Relaxed surfaces of Se4TeCd5 (I-4)

Miller indices refer to the conventional cell with roughly a = 9.8 Å, c = 6.2 Å. A slab's termination, or an adsorbate's site, needn't be the most stable one. Unless it was free, the lattice is the bulk crystal's, which may come from another functional.

A (210) slab (25 Cd, 20 Se and 5 Te atoms), relaxed in r2SCAN+rVV10:
50
Lattice="6.1841 0 0 0 21.8545 0 0 0 23.2949" pbc="T T F"
Te 3.063 6.566 6.926
Se 3.039 2.215 7.132
Se 3.085 15.313 7.088
Se 3.032 19.584 7.099
Se 3.062 10.972 7.151
Cd 4.152 21.82 7.72
Cd 4.386 4.312 7.81
Cd 4.357 8.835 7.801
Cd 4.265 13.145 7.839
Cd 4.312 17.466 7.833
Cd 1.655 6.583 9.35
Cd 1.619 15.28 9.267
Te 0.122 0.001 9.449
Cd 1.767 2.285 9.429
Cd 1.691 10.928 9.388
Se 0.129 13.085 9.439
Cd 1.766 19.573 9.4
Se 0.143 4.395 9.525
Se 0.131 8.769 9.501
Se 0.133 17.473 9.48
Cd 4.745 4.371 11.647
Se 3.163 6.518 11.581
Cd 4.663 8.716 11.587
Se 3.183 10.931 11.62
Cd 4.833 13.029 11.626
Te 3.162 15.298 11.647
Cd 4.663 0.026 11.708
Se 3.163 2.224 11.714
Cd 4.833 17.567 11.669
Se 3.183 19.666 11.675
Se 0.143 4.347 13.77
Te 0.122 8.741 13.846
Se 0.133 13.124 13.815
Se 0.131 21.827 13.794
Cd 1.655 2.159 13.945
Cd 1.767 6.457 13.866
Cd 1.766 11.023 13.895
Se 0.129 17.511 13.855
Cd 1.691 19.668 13.907
Cd 1.619 15.316 14.028
Cd 4.386 4.43 15.485
Cd 4.312 13.131 15.462
Cd 4.265 17.451 15.456
Cd 4.357 21.761 15.494
Cd 4.152 8.777 15.575
Se 3.062 19.625 16.143
Se 3.039 6.527 16.163
Se 3.032 11.012 16.196
Se 3.085 15.283 16.206
Te 3.063 2.176 16.369

A (132) slab (25 Cd, 20 Se and 5 Te atoms), relaxed in r2SCAN+rVV10 with the first 10 atoms held:
50
Lattice="7.5712 0 0 -2.52 17.8468 0 0 0 23.3449" pbc="T T F"
Cd 1.21 4.478 11.562
Se 6.291 3.602 11.67
Se 1.234 7.126 11.7
Cd 3.763 7.906 11.661
Te 3.788 10.709 11.679
Cd -1.141 11.646 11.709
Se -1.233 14.286 11.651
Cd 1.266 15.171 11.679
Se 1.29 17.821 11.694
Cd 6.27 0.958 11.783
Te 1.158 7.244 6.996
Se 3.629 0.066 7.138
Se 6.151 3.674 7.14
Se 3.763 10.78 7.118
Se -1.31 14.285 7.173
Cd 5.862 1.19 7.745
Cd 0.889 4.621 7.803
Cd 3.545 8.316 7.867
Cd -1.577 11.818 7.885
Cd 0.898 15.445 7.87
Cd 2.531 11.603 9.283
Cd 2.668 0.892 9.446
Cd 5.079 4.443 9.413
Cd 5.069 15.017 9.39
Se 2.565 3.556 9.48
Se 5.115 7.1 9.542
Cd 0.061 8.013 9.461
Se 0.056 10.68 9.545
Se 2.525 14.251 9.514
Te -2.503 17.824 9.512
Te 2.557 3.544 13.836
Se 5.093 7.129 13.831
Se 2.573 14.254 13.799
Cd 2.559 0.736 13.948
Cd 0.027 8.03 13.928
Se 0.044 10.69 13.869
Cd 5.098 15.126 13.887
Se -2.502 17.802 13.856
Cd 5.201 4.48 13.963
Cd 2.533 11.605 14.071
Cd 5.992 1.17 15.513
Cd 3.416 8.262 15.464
Cd -1.648 11.749 15.53
Cd 1.026 15.429 15.513
Cd 0.852 4.798 15.597
Se 3.758 0.06 16.187
Se 6.211 3.642 16.236
Se 1.136 7.286 16.191
Se 3.677 10.711 16.253
Te -1.373 14.364 16.355

A (310) slab (40 Cd, 32 Se and 8 Te atoms), relaxed in r2SCAN+rVV10 with the first 30 atoms held:
80
Lattice="12.3683 0 0 3.0921 15.4535 0 0 0 26.7428" pbc="T T F"
Cd 4.543 0.334 11.299
Cd 10.727 0.334 11.299
Se 6.189 13.591 11.562
Se 12.373 13.591 11.562
Cd 7.825 11.519 11.809
Cd 14.009 11.519 11.809
Te 6.184 9.272 12.143
Te 12.368 9.272 12.143
Cd 1.641 7.025 12.476
Cd 7.825 7.025 12.476
Se 6.189 4.953 12.723
Se 12.373 4.953 12.723
Cd 1.451 2.757 12.986
Cd 7.635 2.757 12.986
Se 6.18 0.581 13.371
Se 12.364 0.581 13.371
Cd 4.638 13.908 13.688
Cd 10.822 13.908 13.688
Se 3.088 11.782 14.005
Se 9.272 11.782 14.005
Cd 4.543 9.606 14.39
Cd 10.727 9.606 14.39
Se 3.097 7.41 14.653
Se 9.281 7.41 14.653
Cd 4.733 5.338 14.9
Cd 10.917 5.338 14.9
Te 3.092 3.091 15.233
Te 9.276 3.091 15.233
Cd 4.733 0.843 15.567
Cd 10.917 0.843 15.567
Se 12.511 13.159 7.068
Se 12.248 8.639 7.644
Se 5.996 8.523 7.652
Cd 13.29 10.99 7.976
Se 5.981 4.293 8.284
Se 12.227 4.397 8.323
Cd 7.717 10.017 8.56
Cd 7.226 6.455 8.728
Cd 13.433 6.629 8.716
Te 12.037 0.065 8.771
Te 8.975 15.402 8.854
Cd 11.159 13.698 9.123
Cd 1.093 2.341 9.294
Cd 7.258 2.258 9.257
Se 3.091 11.145 9.61
Se 9.454 11.316 9.72
Cd 10.845 9.01 9.811
Cd 4.537 8.967 9.867
Cd 4.206 13.516 9.871
Se 3.122 6.778 10.307
Se 9.282 6.848 10.268
Cd 4.675 4.623 10.537
Cd 10.835 4.665 10.523
Se 3.092 2.531 10.947
Se 9.259 2.543 10.907
Se 6.249 14.136 15.767
Se 12.373 14.19 15.81
Cd 7.751 11.966 16.223
Cd 13.913 12.071 16.202
Se 12.41 9.857 16.429
Se 6.191 9.768 16.465
Cd 7.814 7.617 16.841
Cd 13.884 7.679 16.797
Cd 0.93 3.217 16.971
Se 6.411 5.333 16.969
Se 12.293 5.61 17.161
Cd 4.304 14.503 17.423
Cd 10.4 14.434 17.503
Se 5.99 1.148 17.845
Cd 7.941 2.87 17.784
Se 12.163 1.141 17.884
Cd 10.429 9.96 18.106
Cd 4.205 10.177 18.092
Cd 4.693 6.617 18.17
Te 2.881 12.467 18.649
Te 9.098 12.297 18.651
Cd 10.106 5.597 18.816
Se 2.93 8.075 19.047
Se 9.117 7.971 19.067
Se 9.427 3.403 19.742

A (121) slab (15 Cd, 12 Se and 3 Te atoms), relaxed in r2SCAN+rVV10 with the first 10 atoms held:
30
Lattice="7.5712 0 0 -3.7828 10.9297 0 0 0 24.4488" pbc="T T F"
Cd 5.008 3.58 10.759
Se 2.547 2.598 10.869
Cd -1.26 10.928 11.384
Se 3.813 10.056 11.534
Cd 3.904 7.481 12.119
Te 1.263 6.557 12.276
Cd 1.238 3.807 12.82
Se 6.28 3.051 13.014
Cd 6.256 0.428 13.408
Se -0.017 10.522 13.689
Se 3.531 9.182 7.124
Se 1.059 5.704 7.723
Cd -1.825 9.424 8.126
Cd 3.242 6.856 8.322
Te 6.061 2.371 8.398
Cd 0.92 3.466 9.042
Cd 2.677 10.711 9.208
Se 0.166 9.587 9.553
Cd 0.023 6.882 9.836
Se 5.028 6.192 10.069
Se 5.112 6.841 14.347
Cd -0.058 7.949 14.463
Se 2.549 3.561 15.094
Cd 2.101 1.012 15.158
Cd 5.148 4.213 15.215
Cd 3.45 8.286 15.721
Te 7.283 0.089 16.032
Cd 0.725 4.947 16.557
Se 1.196 7.486 16.683
Se -1.272 3.715 17.387
